Relaxed structures from a DFT study of Sb on Si's site at the triple Shockley stacking fault (5,3) on (0001) in SiC (P63mc); 4H polytype

They can include metastable forms, forms that only their symmetry keeps from distorting, and reference structures, such as a clean host or a free molecule. Many lattices were held, and may come from another functional. Learned potentials proposed many of the starting structures, and made any amorphous part.

A periodic cell with the fault and a point defect at one site (144 C, 1 Sb and 143 Si atoms, charge +1), relaxed in r2SCAN:
288
Lattice="9.2277 -5.3276 0 0 10.6552 0 -1.538 -0.8879 30.1988" pbc="T T T"
Si 4.614 -2.664 0.009
Si 7.69 -2.664 0.009
Si 0 -0.001 0.009
Si 3.076 -0.001 0.009
Si 6.152 -0.001 0.009
Si 1.538 2.663 0.009
Si 4.614 2.663 0.009
Si 7.69 2.663 0.009
Si 0 5.327 0.009
Si 3.076 5.327 0.009
Si 6.152 5.327 0.009
Si 1.538 7.991 0.009
C 4.614 -2.664 1.9
C 7.69 -2.664 1.9
C 0 0 1.9
C 3.076 0 1.9
C 6.152 0 1.9
C 1.538 2.663 1.9
C 4.614 2.663 1.9
C 7.69 2.663 1.9
C 0 5.327 1.9
C 3.076 5.327 1.9
C 6.152 5.327 1.9
C 1.538 7.991 1.9
Si 6.152 -3.552 2.521
Si 1.538 -0.888 2.521
Si 4.614 -0.888 2.521
Si 7.69 -0.888 2.521
Si 0 1.775 2.521
Si 3.076 1.776 2.521
Si 6.152 1.775 2.521
Si 1.538 4.439 2.521
Si 4.614 4.439 2.521
Si 7.69 4.439 2.521
Si 0 7.103 2.521
Si 3.076 7.103 2.521
C 6.152 -3.552 4.408
C 1.538 -0.888 4.408
C 4.614 -0.889 4.408
C 7.69 -0.889 4.408
C 0 1.775 4.408
C 3.076 1.775 4.408
C 6.152 1.775 4.408
C 1.538 4.439 4.408
C 4.614 4.439 4.408
C 7.689 4.439 4.408
C 0 7.103 4.408
C 3.076 7.103 4.409
Si 7.689 -4.44 5.034
Si 3.076 -1.776 5.033
Si 6.152 -1.777 5.034
Si 1.538 0.887 5.034
Si 4.614 0.887 5.033
Si 7.69 0.887 5.034
Si 0 3.551 5.033
Si 3.075 3.551 5.034
Si 6.151 3.551 5.033
Si 1.537 6.215 5.034
Si 4.614 6.215 5.034
Si 0 8.879 5.034
C 7.689 -4.441 6.93
C 3.075 -1.775 6.928
C 6.151 -1.777 6.93
C 1.537 0.887 6.929
C 4.613 0.887 6.929
C 7.689 0.887 6.93
C 0 3.55 6.928
C 3.075 3.551 6.929
C 6.15 3.55 6.928
C 1.537 6.215 6.93
C 4.613 6.215 6.93
C -0.001 8.878 6.93
Si 6.151 -3.553 7.548
Si 1.538 -0.889 7.546
Si 4.613 -0.888 7.545
Si 7.691 -0.89 7.544
Si -0.001 1.775 7.545
Si 3.075 1.775 7.545
Si 6.151 1.775 7.545
Si 1.537 4.439 7.546
Si 4.613 4.439 7.545
Si 7.687 4.437 7.545
Si -0.001 7.103 7.548
Si 3.075 7.105 7.545
C 6.152 -3.552 9.442
C 1.536 -0.888 9.439
C 4.615 -0.888 9.438
C 7.695 -0.892 9.435
C 0 1.774 9.438
C 3.075 1.775 9.439
C 6.152 1.774 9.438
C 1.539 4.44 9.438
C 4.612 4.44 9.438
C 7.684 4.435 9.435
C 0 7.103 9.442
C 3.076 7.11 9.435
Si -0.009 -0.005 10.048
Si 6.16 -0.005 10.048
Si 3.076 5.337 10.048
Si 4.615 -2.662 10.059
Si 7.691 -2.666 10.059
Si 3.076 -0.001 10.054
Si 1.537 2.664 10.054
Si 4.614 2.664 10.053
Si 7.688 2.661 10.059
Si 0.002 5.326 10.059
Si 6.15 5.326 10.059
Si 1.537 7.993 10.059
C -0.018 -0.011 11.936
C 6.171 -0.011 11.936
C 3.077 5.349 11.936
C 4.616 -2.658 11.955
C 7.694 -2.668 11.955
C 3.076 0.001 11.956
C 1.539 2.663 11.956
C 4.613 2.663 11.956
C 7.687 2.66 11.955
C 0.006 5.326 11.955
C 6.147 5.326 11.955
C 1.537 7.996 11.955
Si 1.51 0.872 12.529
Si 4.642 0.872 12.529
Si 3.076 3.584 12.529
Si 7.682 -4.443 12.576
Si 3.076 -1.777 12.579
Si 6.159 -1.781 12.575
Si 7.698 0.885 12.575
Si -0.001 3.552 12.578
Si 6.154 3.552 12.578
Si 1.537 6.224 12.575
Si 4.616 6.224 12.575
Si -0.006 8.874 12.576
C 1.396 0.806 14.415
C 4.758 0.806 14.415
C 3.077 3.718 14.414
C 7.668 -4.449 14.471
C 3.077 -1.77 14.475
C 6.172 -1.791 14.471
C 7.714 0.879 14.471
C 0.006 3.549 14.475
C 6.148 3.549 14.475
C 1.536 6.241 14.471
C 4.619 6.241 14.471
C -0.018 8.864 14.471
Si 6.153 -3.551 15.105
Si 1.511 -0.938 15.107
Si 4.642 -0.938 15.107
Si 7.695 -0.89 15.107
Si -0.057 1.777 15.107
Sb 3.077 1.776 15.103
Si 6.21 1.777 15.107
Si 7.686 4.437 15.108
Si 1.509 4.489 15.107
Si 4.645 4.489 15.107
Si 0.001 7.104 15.105
Si 3.077 7.109 15.107
C 6.153 -3.551 16.992
C 1.539 -0.886 16.993
C 4.615 -0.887 16.993
C 7.691 -0.888 16.993
C 0.002 1.776 16.993
C 6.152 1.776 16.993
C 1.54 4.44 16.993
C 4.614 4.44 16.993
C 7.691 4.44 16.994
C 0.001 7.104 16.992
C 3.077 7.105 16.993
C 3.077 1.776 17.165
Si 4.616 -2.668 17.635
Si 7.686 -2.662 17.635
Si -0.002 -0.001 17.636
Si 6.156 -0.001 17.636
Si 7.696 2.665 17.635
Si -0.002 5.331 17.635
Si 3.077 5.332 17.636
Si 6.157 5.331 17.635
Si 1.538 7.987 17.635
Si 3.077 -0.036 17.678
Si 1.507 2.683 17.677
Si 4.647 2.683 17.677
C 4.615 -2.664 19.521
C 7.69 -2.663 19.521
C 0.002 0.001 19.523
C 3.077 -0.01 19.546
C 6.152 0.001 19.523
C 1.53 2.67 19.546
C 4.624 2.67 19.546
C 7.692 2.664 19.522
C 0.001 5.329 19.521
C 3.077 5.327 19.523
C 6.153 5.329 19.521
C 1.539 7.991 19.521
Si 6.153 -3.551 20.154
Si 1.534 -0.893 20.164
Si 4.619 -0.892 20.164
Si 7.691 -0.888 20.154
Si -0.006 1.775 20.164
Si 3.077 1.776 20.164
Si 6.159 1.775 20.164
Si 1.537 4.447 20.164
Si 4.617 4.447 20.164
Si 7.69 4.44 20.154
Si 0.001 7.104 20.154
Si 3.077 7.104 20.154
C 6.152 -3.552 22.034
C 1.536 -0.89 22.04
C 4.617 -0.89 22.04
C 7.691 -0.888 22.034
C -0.002 1.775 22.04
C 3.076 1.776 22.039
C 6.155 1.775 22.04
C 1.538 4.442 22.04
C 4.614 4.442 22.04
C 7.689 4.439 22.034
C 0 7.103 22.034
C 3.076 7.104 22.034
Si 7.688 -4.441 22.668
Si 3.076 -1.777 22.668
Si 6.154 -1.777 22.668
Si 1.537 0.887 22.669
Si 4.616 0.887 22.669
Si 7.692 0.887 22.668
Si 0 3.552 22.668
Si 3.076 3.553 22.669
Si 6.153 3.552 22.668
Si 1.538 6.218 22.668
Si 4.614 6.218 22.668
Si -0.002 8.878 22.668
C 7.689 -4.44 24.548
C 3.076 -1.776 24.548
C 6.153 -1.777 24.547
C 1.538 0.888 24.548
C 4.614 0.887 24.548
C 7.691 0.887 24.547
C 0 3.552 24.548
C 3.076 3.552 24.548
C 6.152 3.552 24.548
C 1.538 6.216 24.548
C 4.614 6.216 24.547
C -0.001 8.879 24.548
Si 4.614 -2.664 25.182
Si 7.69 -2.664 25.181
Si 0 -0.001 25.181
Si 3.076 0 25.181
Si 6.153 -0.001 25.181
Si 1.538 2.664 25.181
Si 4.614 2.664 25.181
Si 7.69 2.663 25.182
Si 0.001 5.328 25.182
Si 3.076 5.328 25.181
Si 6.152 5.328 25.182
Si 1.538 7.991 25.182
C 4.614 -2.664 27.069
C 7.69 -2.664 27.069
C 0 -0.001 27.069
C 3.076 -0.001 27.069
C 6.152 0 27.069
C 1.538 2.663 27.069
C 4.614 2.663 27.069
C 7.69 2.663 27.069
C 0 5.327 27.069
C 3.076 5.327 27.069
C 6.152 5.327 27.069
C 1.538 7.991 27.069
Si 7.69 -4.44 27.694
Si 3.076 -1.776 27.694
Si 6.152 -1.776 27.694
Si 1.538 0.887 27.694
Si 4.614 0.887 27.694
Si 7.69 0.887 27.694
Si 0 3.551 27.694
Si 3.076 3.551 27.694
Si 6.152 3.551 27.694
Si 1.538 6.215 27.694
Si 4.614 6.215 27.694
Si 0 8.879 27.694
C 7.69 -4.44 29.578
C 3.076 -1.776 29.577
C 6.152 -1.776 29.577
C 1.538 0.887 29.577
C 4.614 0.887 29.577
C 7.69 0.887 29.578
C 0 3.551 29.577
C 3.076 3.551 29.577
C 6.152 3.551 29.577
C 1.538 6.215 29.578
C 4.614 6.215 29.578
C 0 8.879 29.578

A periodic cell with the fault and a point defect at one site (144 C, 1 Sb and 143 Si atoms, charge +1), relaxed in r2SCAN:
288
Lattice="9.2277 -5.3276 0 0 10.6552 0 -1.538 -0.8879 30.1988" pbc="T T T"
Si 4.614 -2.665 0.014
Si 7.689 -2.664 0.013
Si 0 -0.001 0.013
Si 3.076 -0.001 0.013
Si 6.152 -0.001 0.014
Si 1.538 2.663 0.013
Si 4.614 2.663 0.013
Si 7.69 2.663 0.014
Si 0 5.327 0.014
Si 3.076 5.327 0.014
Si 6.151 5.327 0.014
Si 1.538 7.991 0.013
C 4.614 -2.664 1.903
C 7.69 -2.664 1.903
C 0 -0.001 1.902
C 3.076 -0.001 1.903
C 6.152 -0.001 1.903
C 1.538 2.663 1.903
C 4.614 2.663 1.903
C 7.69 2.663 1.903
C 0 5.327 1.903
C 3.076 5.327 1.903
C 6.152 5.327 1.903
C 1.538 7.991 1.903
Si 6.152 -3.552 2.526
Si 1.538 -0.889 2.525
Si 4.614 -0.888 2.526
Si 7.69 -0.889 2.526
Si 0 1.775 2.525
Si 3.076 1.775 2.526
Si 6.152 1.775 2.526
Si 1.538 4.439 2.526
Si 4.614 4.439 2.526
Si 7.69 4.439 2.526
Si 0 7.103 2.526
Si 3.076 7.103 2.526
C 6.152 -3.553 4.411
C 1.538 -0.889 4.41
C 4.614 -0.889 4.411
C 7.69 -0.889 4.411
C 0 1.775 4.41
C 3.076 1.775 4.411
C 6.152 1.775 4.411
C 1.538 4.439 4.411
C 4.614 4.439 4.411
C 7.69 4.439 4.411
C 0 7.102 4.411
C 3.076 7.102 4.411
Si 7.69 -4.441 5.038
Si 3.076 -1.777 5.038
Si 6.152 -1.777 5.039
Si 1.538 0.887 5.038
Si 4.614 0.887 5.039
Si 7.69 0.887 5.039
Si 0 3.551 5.038
Si 3.076 3.551 5.039
Si 6.152 3.551 5.039
Si 1.538 6.214 5.039
Si 4.614 6.215 5.039
Si 0 8.878 5.038
C 7.69 -4.441 6.931
C 3.076 -1.777 6.932
C 6.152 -1.777 6.932
C 1.538 0.887 6.931
C 4.614 0.887 6.932
C 7.69 0.887 6.932
C 0 3.551 6.932
C 3.076 3.55 6.932
C 6.152 3.55 6.932
C 1.538 6.214 6.932
C 4.614 6.214 6.932
C 0 8.878 6.931
Si 6.152 -3.553 7.55
Si 0 1.775 7.55
Si 7.69 4.439 7.55
Si 0 7.103 7.55
Si 1.538 -0.889 7.55
Si 4.614 -0.889 7.551
Si 7.689 -0.889 7.551
Si 3.075 1.774 7.55
Si 6.152 1.774 7.551
Si 1.538 4.438 7.551
Si 4.614 4.438 7.551
Si 3.076 7.102 7.551
C 6.153 -3.554 9.439
C 1.538 -0.889 9.44
C 4.614 -0.889 9.441
C 7.69 -0.889 9.441
C 0 1.775 9.44
C 3.075 1.774 9.439
C 6.152 1.775 9.442
C 1.538 4.439 9.441
C 4.614 4.438 9.442
C 7.69 4.438 9.44
C 0 7.104 9.439
C 3.077 7.102 9.441
Si 4.617 -2.666 10.059
Si 7.69 -2.665 10.059
Si 0 -0.001 10.059
Si 3.076 -0.001 10.059
Si 6.152 -0.001 10.062
Si 1.538 2.663 10.059
Si 4.612 2.661 10.059
Si 7.69 2.663 10.059
Si 0 5.329 10.058
Si 3.076 5.327 10.062
Si 6.152 5.327 10.059
Si 1.538 7.991 10.059
C 4.621 -2.668 11.95
C 4.609 2.66 11.95
C 0.001 5.334 11.949
C 7.692 -2.664 11.953
C 0.001 -0.001 11.953
C 3.077 -0.002 11.953
C 6.153 -0.001 11.956
C 1.537 2.664 11.953
C 7.689 2.664 11.953
C 3.077 5.327 11.957
C 6.153 5.325 11.953
C 1.54 7.991 11.953
Si 7.69 -4.44 12.567
Si 3.085 -1.781 12.562
Si 6.155 -1.777 12.573
Si 1.539 0.888 12.568
Si 4.613 0.886 12.573
Si 7.69 0.889 12.573
Si 6.144 3.546 12.562
Si 0.001 3.561 12.562
Si 3.075 3.55 12.573
Si 1.54 6.217 12.574
Si 4.616 6.213 12.573
Si 0.001 8.878 12.567
C 7.692 -4.441 14.47
C 3.096 -1.787 14.451
C 6.159 -1.778 14.469
C 1.538 0.887 14.47
C 4.611 0.884 14.47
C 7.69 0.893 14.469
C 3.072 3.55 14.469
C 6.135 3.541 14.451
C 0.002 3.572 14.45
C 1.541 6.221 14.47
C 4.62 6.211 14.469
C 0.002 8.88 14.47
Si 1.566 -0.904 15.043
Si 0.001 1.807 15.043
Si 7.665 4.424 15.042
Si 6.153 -3.552 15.093
Si 4.624 -0.891 15.089
Si 7.69 -0.88 15.089
Si 3.078 1.776 15.093
Si 6.146 1.77 15.089
Si 1.541 4.448 15.089
Si 4.607 4.436 15.089
Si 0.002 7.103 15.093
Si 3.085 7.098 15.089
C 1.682 -0.971 16.927
C 0.002 1.94 16.927
C 7.549 4.357 16.927
C 6.161 -3.556 16.99
C 4.64 -0.898 16.983
C 7.688 -0.862 16.983
C 3.07 1.771 16.99
C 6.133 1.76 16.983
C 4.592 4.429 16.983
C 1.543 4.466 16.983
C 0.002 7.111 16.99
C 3.099 7.087 16.984
Si 4.622 -2.668 17.625
Si 7.666 -2.614 17.625
Sb 0.002 0 17.624
Si 3.134 -0.003 17.625
Si 6.153 0 17.622
Si 7.661 2.616 17.625
Si 1.565 2.714 17.624
Si 4.609 2.66 17.624
Si 0.002 5.334 17.625
Si 3.078 5.327 17.622
Si 6.097 5.325 17.624
Si 1.571 7.943 17.625
C 4.618 -2.666 19.516
C 7.694 -2.663 19.516
C 3.077 -0.003 19.516
C 6.153 0 19.516
C 1.537 2.665 19.516
C 4.613 2.662 19.516
C 7.689 2.666 19.516
C 0.002 5.33 19.516
C 3.078 5.327 19.516
C 6.154 5.325 19.516
C 1.542 7.993 19.516
C 0.001 0 19.692
Si 6.153 -3.552 20.151
Si 1.572 -0.908 20.198
Si 4.621 -0.892 20.152
Si 7.692 -0.882 20.152
Si 0.001 1.814 20.198
Si 3.077 1.776 20.151
Si 6.147 1.773 20.152
Si 1.539 4.446 20.152
Si 4.61 4.436 20.152
Si 7.658 4.42 20.198
Si 0.001 7.103 20.151
Si 3.083 7.1 20.152
C 6.153 -3.554 22.032
C 4.615 -0.891 22.033
C 7.691 -0.887 22.033
C 3.075 1.774 22.032
C 6.15 1.775 22.033
C 1.538 4.44 22.033
C 4.613 4.437 22.033
C 0 7.104 22.032
C 3.078 7.102 22.033
C 1.548 -0.894 22.06
C 0 1.786 22.06
C 7.68 4.433 22.06
Si 7.686 -4.438 22.678
Si 3.085 -1.782 22.68
Si 6.154 -1.777 22.666
Si 1.542 0.889 22.678
Si 4.613 0.885 22.667
Si 7.689 0.888 22.667
Si 6.143 3.546 22.68
Si 0 3.562 22.68
Si 3.075 3.551 22.667
Si 1.539 6.216 22.667
Si 4.615 6.213 22.667
Si 0 8.874 22.678
C 6.152 -1.777 24.546
C 4.613 0.887 24.546
C 7.69 0.888 24.546
C 3.075 3.55 24.547
C 1.538 6.215 24.547
C 4.614 6.214 24.547
C 7.689 -4.44 24.553
C 3.079 -1.779 24.554
C 1.539 0.888 24.553
C 6.148 3.549 24.554
C 0 3.555 24.554
C 0 8.877 24.553
Si 4.616 -2.666 25.186
Si 7.689 -2.663 25.187
Si 0 -0.001 25.187
Si 3.077 -0.002 25.187
Si 6.152 -0.001 25.183
Si 1.538 2.665 25.187
Si 4.611 2.662 25.187
Si 7.688 2.662 25.187
Si 0 5.329 25.186
Si 3.076 5.327 25.183
Si 6.15 5.326 25.187
Si 1.539 7.989 25.187
C 4.615 -2.665 27.072
C 7.69 -2.664 27.072
C 0 -0.001 27.072
C 3.076 -0.001 27.072
C 6.151 -0.001 27.07
C 1.538 2.664 27.072
C 4.612 2.662 27.072
C 7.689 2.663 27.072
C 0 5.328 27.072
C 3.076 5.327 27.07
C 6.151 5.326 27.072
C 1.538 7.99 27.072
Si 7.689 -4.44 27.699
Si 3.076 -1.777 27.699
Si 6.152 -1.777 27.699
Si 1.538 0.887 27.699
Si 4.614 0.887 27.699
Si 7.689 0.887 27.699
Si 0 3.552 27.699
Si 3.075 3.551 27.699
Si 6.151 3.551 27.699
Si 1.538 6.215 27.699
Si 4.614 6.214 27.699
Si 0 8.878 27.699
C 7.69 -4.44 29.58
C 3.076 -1.777 29.58
C 6.152 -1.776 29.58
C 1.538 0.887 29.58
C 4.614 0.887 29.58
C 7.689 0.887 29.58
C 0 3.551 29.58
C 3.076 3.551 29.58
C 6.151 3.551 29.58
C 1.538 6.215 29.58
C 4.614 6.215 29.58
C 0 8.878 29.58

A periodic cell with the fault and a point defect at one site (144 C, 1 Sb and 143 Si atoms, charge +1), relaxed in r2SCAN:
288
Lattice="9.2277 -5.3276 0 0 10.6552 0 -1.538 -0.8879 30.1988" pbc="T T T"
Si 4.615 -2.664 0.004
Si 7.69 -2.664 0.004
Si 0.001 0 0.004
Si 3.077 0 0.004
Si 6.153 0 0.004
Si 1.539 2.664 0.004
Si 4.615 2.664 0.004
Si 7.69 2.664 0.004
Si 0.001 5.328 0.004
Si 3.077 5.328 0.004
Si 6.152 5.328 0.004
Si 1.539 7.992 0.004
C 4.614 -2.664 1.897
C 7.69 -2.664 1.898
C 0 0 1.898
C 3.076 0 1.898
C 6.152 0 1.897
C 1.538 2.664 1.898
C 4.614 2.664 1.898
C 7.689 2.664 1.897
C 0 5.328 1.897
C 3.076 5.328 1.897
C 6.152 5.327 1.897
C 1.538 7.991 1.898
Si 6.152 -3.552 2.515
Si 1.538 -0.888 2.516
Si 4.614 -0.888 2.516
Si 7.69 -0.888 2.515
Si 0 1.776 2.516
Si 3.076 1.776 2.516
Si 6.152 1.775 2.515
Si 1.538 4.44 2.516
Si 4.614 4.44 2.515
Si 7.689 4.439 2.516
Si 0 7.104 2.515
Si 3.076 7.104 2.515
C 6.151 -3.553 4.405
C 1.537 -0.889 4.406
C 4.614 -0.889 4.406
C 7.689 -0.888 4.405
C -0.001 1.775 4.405
C 3.075 1.775 4.405
C 6.15 1.774 4.405
C 1.537 4.44 4.406
C 4.612 4.439 4.405
C 7.687 4.438 4.406
C -0.002 7.103 4.405
C 3.076 7.103 4.405
Si 7.688 -4.441 5.028
Si 3.075 -1.777 5.028
Si 6.153 -1.778 5.027
Si 1.537 0.887 5.029
Si 4.613 0.887 5.029
Si 7.688 0.887 5.03
Si 6.148 3.549 5.027
Si -0.001 3.551 5.028
Si 3.074 3.551 5.028
Si 1.537 6.218 5.027
Si 4.613 6.215 5.03
Si -0.002 8.878 5.028
C 7.687 -4.443 6.926
C 3.075 -1.777 6.926
C 6.156 -1.78 6.922
C 1.536 0.887 6.927
C 4.612 0.885 6.926
C 7.688 0.886 6.929
C 6.144 3.547 6.922
C -0.001 3.551 6.926
C 3.072 3.551 6.926
C 1.536 6.221 6.922
C 4.612 6.214 6.929
C -0.004 8.879 6.926
Si 6.151 -3.554 7.544
Si 1.536 -0.89 7.538
Si 4.62 -0.894 7.532
Si 7.69 -0.89 7.544
Si -0.003 1.775 7.538
Si 3.075 1.775 7.539
Si 6.149 1.773 7.544
Si 1.536 4.449 7.532
Si 4.61 4.438 7.544
Si 7.679 4.433 7.533
Si -0.003 7.104 7.544
Si 3.074 7.104 7.544
C 6.154 -3.557 9.439
C 1.536 -0.888 9.44
C 4.63 -0.899 9.42
C 7.693 -0.891 9.439
C -0.001 1.774 9.44
C 3.073 1.774 9.44
C 6.146 1.771 9.439
C 4.607 4.437 9.439
C 7.67 4.428 9.421
C 1.536 4.46 9.421
C -0.003 7.107 9.439
C 3.076 7.108 9.439
Si -0.029 -0.017 10.014
Si 3.101 -0.017 10.013
Si 1.536 2.694 10.014
Si 4.619 -2.67 10.059
Si 7.687 -2.664 10.063
Si 6.158 -0.004 10.059
Si 4.613 2.664 10.062
Si 7.682 2.657 10.06
Si -0.003 5.335 10.059
Si 3.076 5.335 10.059
Si 6.142 5.324 10.059
Si 1.536 7.989 10.062
C -0.144 -0.083 11.899
C 3.218 -0.083 11.899
C 1.537 2.828 11.899
C 4.632 -2.68 11.955
C 7.694 -2.668 11.959
C 6.174 -0.01 11.955
C 7.669 2.648 11.956
C 4.607 2.66 11.959
C 6.128 5.317 11.955
C -0.005 5.352 11.955
C 3.078 5.351 11.955
C 1.537 7.997 11.959
Si 7.631 -4.439 12.592
Si 3.103 -1.827 12.592
Si 6.155 -1.779 12.592
Sb 1.537 0.887 12.591
Si 4.67 0.888 12.592
Si 7.689 0.887 12.591
Si 6.146 3.548 12.593
Si -0.031 3.6 12.592
Si 3.105 3.6 12.592
Si 1.537 6.22 12.592
Si 4.613 6.214 12.591
Si -0.029 8.829 12.592
C 7.69 -4.44 14.479
C 3.075 -1.776 14.478
C 6.151 -1.777 14.479
C 4.613 0.887 14.478
C 7.689 0.887 14.479
C 0 3.551 14.479
C 3.075 3.551 14.478
C 6.151 3.551 14.479
C 1.537 6.215 14.479
C 4.613 6.215 14.479
C 0 8.879 14.479
C 1.537 0.888 14.655
Si 6.147 -3.55 15.117
Si 4.616 -0.89 15.116
Si 7.685 -0.886 15.117
Si 6.156 1.778 15.117
Si 1.538 4.442 15.116
Si 4.618 4.442 15.117
Si 7.687 4.437 15.116
Si -0.001 7.098 15.117
Si 3.076 7.098 15.117
Si 1.538 -0.926 15.16
Si -0.033 1.794 15.16
Si 3.108 1.794 15.16
C 6.152 -3.551 16.997
C 1.539 -0.899 17.022
C 4.614 -0.888 16.996
C 7.689 -0.888 16.997
C -0.009 1.782 17.022
C 3.087 1.782 17.023
C 6.154 1.777 16.997
C 1.539 4.439 16.997
C 4.616 4.44 16.997
C 7.691 4.44 16.996
C 0.001 7.102 16.997
C 3.076 7.102 16.997
Si 4.613 -2.664 17.636
Si 7.682 -2.659 17.648
Si -0.003 -0.002 17.645
Si 3.081 -0.002 17.645
Si 6.152 0.002 17.636
Si 1.539 2.668 17.646
Si 4.624 2.669 17.648
Si 7.692 2.663 17.636
Si 0 5.327 17.636
Si 3.078 5.326 17.636
Si 6.153 5.329 17.636
Si 1.539 7.981 17.648
C 4.614 -2.664 19.522
C 7.687 -2.662 19.529
C 0.001 0 19.527
C 3.078 0 19.527
C 6.153 0.001 19.522
C 1.539 2.665 19.527
C 4.619 2.666 19.529
C 7.692 2.664 19.522
C 0.001 5.327 19.522
C 3.078 5.327 19.522
C 6.154 5.329 19.522
C 1.539 7.987 19.529
Si 6.151 -3.552 20.155
Si 1.539 -0.889 20.155
Si 4.616 -0.889 20.154
Si 7.69 -0.886 20.155
Si 0 1.777 20.156
Si 3.078 1.776 20.155
Si 6.155 1.776 20.155
Si 1.539 4.441 20.154
Si 4.616 4.441 20.155
Si 7.69 4.439 20.154
Si 0 7.102 20.155
Si 3.078 7.102 20.155
C 6.152 -3.552 22.035
C 1.539 -0.888 22.035
C 4.615 -0.888 22.034
C 7.69 -0.887 22.035
C 0.001 1.776 22.035
C 3.077 1.776 22.035
C 6.153 1.775 22.035
C 1.539 4.44 22.034
C 4.615 4.44 22.035
C 7.69 4.439 22.034
C 0 7.103 22.035
C 3.077 7.103 22.035
Si 7.69 -4.44 22.663
Si 3.077 -1.776 22.663
Si 6.153 -1.776 22.664
Si 1.539 0.888 22.664
Si 4.615 0.888 22.663
Si 7.691 0.888 22.665
Si 0.001 3.552 22.663
Si 3.077 3.552 22.663
Si 6.152 3.552 22.663
Si 1.539 6.216 22.664
Si 4.615 6.215 22.665
Si 0.001 8.879 22.663
C 7.691 -4.44 24.545
C 3.077 -1.776 24.545
C 6.153 -1.776 24.545
C 1.539 0.888 24.545
C 4.615 0.888 24.545
C 7.691 0.888 24.546
C 0.001 3.552 24.545
C 3.077 3.552 24.545
C 6.153 3.552 24.545
C 1.539 6.216 24.545
C 4.615 6.216 24.546
C 0.001 8.88 24.545
Si 4.615 -2.664 25.177
Si 7.691 -2.664 25.177
Si 0.001 0 25.177
Si 3.077 0 25.177
Si 6.153 0 25.177
Si 1.539 2.664 25.177
Si 4.615 2.664 25.177
Si 7.691 2.664 25.177
Si 0.001 5.328 25.177
Si 3.077 5.328 25.177
Si 6.153 5.328 25.177
Si 1.539 7.992 25.177
C 4.615 -2.663 27.067
C 7.691 -2.663 27.067
C 0.001 0.001 27.067
C 3.077 0.001 27.067
C 6.153 0 27.067
C 1.539 2.664 27.066
C 4.615 2.664 27.067
C 7.691 2.664 27.067
C 0.001 5.328 27.067
C 3.077 5.328 27.067
C 6.153 5.328 27.067
C 1.539 7.992 27.067
Si 7.691 -4.439 27.69
Si 3.077 -1.775 27.689
Si 6.153 -1.776 27.689
Si 1.539 0.888 27.69
Si 4.615 0.888 27.689
Si 7.691 0.888 27.689
Si 0.001 3.552 27.689
Si 3.077 3.552 27.689
Si 6.153 3.552 27.69
Si 1.539 6.216 27.689
Si 4.615 6.216 27.689
Si 0.001 8.88 27.69
C 7.69 -4.439 29.575
C 3.077 -1.776 29.575
C 6.153 -1.776 29.575
C 1.539 0.888 29.575
C 4.614 0.888 29.575
C 7.69 0.888 29.575
C 0.001 3.552 29.575
C 3.077 3.552 29.575
C 6.153 3.552 29.575
C 1.539 6.216 29.575
C 4.615 6.216 29.575
C 0.001 8.879 29.575
